Relaxed surfaces of SnSe2Ca4S3 (P4/nmm)

Miller indices refer to the conventional cell with roughly a = 4.1 Å, c = 29.1 Å. A slab's termination, or an adsorbate's site, needn't be the most stable one. Unless it was free, the lattice is the bulk crystal's, which may come from another functional.

A (001) slab (8 Ca, 6 S, 4 Se and 2 Sn atoms), relaxed in r2SCAN:
20
Lattice="4.1194 0 0 0 4.1194 0 0 0 41.0345" pbc="T T F"
Sn 3.09 3.09 7.611
Se 1.03 1.03 7.682
Ca 1.03 1.03 10.549
Se 3.09 3.09 10.512
S 1.03 1.03 13.445
Ca 3.09 3.09 13.472
Ca 1.03 1.03 16.274
S 3.09 3.09 16.282
S 1.03 1.03 19.103
Ca 3.09 3.09 19.106
Ca 1.03 1.03 21.928
S 3.09 3.09 21.931
S 1.03 1.03 24.753
Ca 3.09 3.09 24.761
Ca 1.03 1.03 27.562
S 3.09 3.09 27.589
Se 1.03 1.03 30.523
Ca 3.09 3.09 30.486
Sn 1.03 1.03 33.424
Se 3.09 3.09 33.352
